Relaxed structures: I41/amd Sn(100) on Pm-3m Sc3InN(110)

6 cells of Sn(100) on 4 of Sc3InN(110), with [001] along [1-10]; the film is strained by +1.7% and −1.1% in the plane and −0.4% along its normal. The learned potential PET-MAD placed the film on the substrate, for up to three pairs of terminations. DFT then relaxed up to 6 Å on each side of the interface, with the rest of the substrate held and the rest of the film rigid, and the same atoms of each slab alone.

The interface (In16N16Sc48Sn48), relaxed in r2SCAN+rVV10:
128
Lattice="0 6.2975 0 -17.8121 0 0 0 0 35.84" pbc="T T F"
Sc -15.591 1.7 6.627
Sc -11.138 1.7 6.627
Sc -6.685 1.7 6.627
Sc -2.232 1.7 6.627
Sc -13.362 6.151 7.79
Sc -8.909 6.151 7.79
Sc -4.456 6.151 7.79
Sc -0.003 6.151 7.79
N -15.591 0.075 7.907
N -11.138 0.075 7.907
N -6.685 0.075 7.907
N -2.232 0.075 7.907
In -13.363 3.009 7.98
In -8.91 3.009 7.98
In -4.457 3.009 7.98
In -0.004 3.009 7.98
Sc -15.587 4.596 9.288
Sc -11.133 4.596 9.288
Sc -6.681 4.596 9.288
Sc -2.228 4.596 9.288
Sc -15.586 1.475 9.571
Sc -11.132 1.475 9.571
Sc -6.679 1.475 9.571
Sc -2.226 1.475 9.571
N -15.589 3.134 11.034
Sc -13.362 3.146 11.037
N -11.136 3.134 11.034
Sc -8.909 3.146 11.037
N -6.683 3.134 11.034
Sc -4.455 3.146 11.037
N -2.23 3.134 11.034
Sc -0.003 3.146 11.037
In -13.361 6.247 11.02
In -8.908 6.247 11.02
In -4.455 6.247 11.02
In -0.002 6.247 11.02
Sc -15.586 1.574 12.591
Sc -11.133 1.574 12.591
Sc -6.679 1.574 12.591
Sc -2.226 1.574 12.591
Sc -15.586 4.723 12.591
Sc -11.133 4.723 12.591
Sc -6.679 4.723 12.591
Sc -2.226 4.723 12.591
Sc -4.452 0.001 14.141
Sc -0.002 0.001 14.141
N -15.582 6.282 14.139
N -6.683 6.282 14.138
N -2.227 6.286 14.149
Sc -13.354 -0.001 14.154
Sc -8.913 -0.001 14.153
In -13.351 3.118 14.167
In -8.916 3.118 14.167
In -4.45 3.116 14.162
In -0.004 3.117 14.162
N -11.133 6.282 14.161
Sc -15.58 4.631 15.667
Sc -11.133 4.634 15.7
Sc -6.686 4.63 15.666
Sc -2.227 4.63 15.677
Sc -15.582 1.499 15.834
Sc -6.684 1.498 15.833
Sc -11.134 1.507 15.889
Sc -2.227 1.509 15.863
In -4.446 6.161 17.11
In -0.009 6.162 17.11
N -15.591 3.178 17.206
N -6.676 3.177 17.205
In -13.358 6.168 17.167
In -8.908 6.168 17.165
N -11.133 3.198 17.304
N -2.227 3.208 17.287
Sc -17.784 2.959 17.511
Sc -13.402 2.967 17.544
Sc -8.865 2.966 17.541
Sc -4.483 2.958 17.511
Sc -11.131 4.81 18.716
Sc -15.609 4.853 18.714
Sc -6.66 4.851 18.714
Sc -2.226 4.853 18.678
Sn -17.384 0.544 19.916
Sn -4.883 0.539 19.914
Sn -13.899 0.551 20.11
Sn -8.37 0.551 20.108
Sn -17.235 3.378 20.619
Sn -5.038 3.369 20.617
Sn -13.934 3.508 20.597
Sn -8.341 3.509 20.594
Sn -11.134 0.23 21.127
Sn -2.229 0.325 21.09
Sn -11.137 3.278 21.24
Sn -2.231 3.539 21.279
Sn -14.126 1.213 23.413
Sn -8.14 1.211 23.408
Sn -17.031 1.985 23.417
Sn -5.238 2.002 23.417
Sn -14.109 4.388 23.541
Sn -8.157 4.386 23.541
Sn -2.229 1.653 23.737
Sn -17.028 5.151 23.703
Sn -5.242 5.167 23.705
Sn -11.133 1.773 23.822
Sn -11.134 4.99 23.773
Sn -2.23 4.893 23.855
Sn -17.07 0 26.59
Sn -11.133 0 26.59
Sn -5.196 0 26.59
Sn -14.104 0.314 26.59
Sn -8.166 0.314 26.59
Sn -2.229 0.314 26.59
Sn -17.07 3.149 26.59
Sn -11.133 3.149 26.59
Sn -5.196 3.149 26.59
Sn -14.104 3.463 26.59
Sn -8.166 3.463 26.59
Sn -2.229 3.463 26.59
Sn -17.076 1.744 29.324
Sn -14.11 1.708 29.326
Sn -11.139 1.744 29.324
Sn -8.172 1.708 29.326
Sn -5.202 1.744 29.324
Sn -2.235 1.708 29.326
Sn -17.076 4.892 29.324
Sn -14.11 4.856 29.326
Sn -11.139 4.892 29.324
Sn -8.172 4.856 29.326
Sn -5.202 4.892 29.324
Sn -2.235 4.856 29.326

The strained slab of I41/amd Sn(100) alone (Sn48), relaxed in r2SCAN+rVV10:
48
Lattice="0 6.2975 0 -17.8121 0 0 0 0 21.6" pbc="T T F"
Sn -17.079 0.121 6.596
Sn -14.111 0.142 6.6
Sn -11.142 0.121 6.597
Sn -8.173 0.144 6.599
Sn -5.205 0.121 6.597
Sn -2.236 0.142 6.6
Sn -17.079 3.269 6.596
Sn -14.11 3.291 6.601
Sn -11.142 3.269 6.597
Sn -8.173 3.294 6.599
Sn -5.204 3.269 6.597
Sn -2.236 3.292 6.6
Sn -14.108 1.609 9.365
Sn -8.17 1.608 9.365
Sn -2.233 1.608 9.365
Sn -17.077 1.8 9.362
Sn -11.139 1.799 9.362
Sn -5.202 1.8 9.362
Sn -14.108 4.758 9.366
Sn -8.171 4.757 9.365
Sn -2.234 4.757 9.366
Sn -17.077 4.949 9.361
Sn -11.14 4.948 9.361
Sn -5.202 4.949 9.361
Sn -14.11 0.282 12.269
Sn -8.172 0.282 12.269
Sn -2.235 0.282 12.269
Sn -17.076 3.117 12.269
Sn -11.139 3.117 12.269
Sn -5.202 3.117 12.269
Sn -14.11 3.431 12.269
Sn -8.172 3.431 12.269
Sn -2.235 3.431 12.269
Sn -17.076 6.265 12.269
Sn -11.139 6.265 12.269
Sn -5.202 6.265 12.269
Sn -17.082 1.711 15.002
Sn -14.116 1.676 15.004
Sn -11.145 1.711 15.002
Sn -8.178 1.676 15.004
Sn -5.208 1.711 15.002
Sn -2.241 1.676 15.004
Sn -14.116 4.824 15.004
Sn -8.178 4.824 15.004
Sn -2.241 4.824 15.004
Sn -17.082 4.86 15.002
Sn -11.145 4.86 15.002
Sn -5.208 4.86 15.002
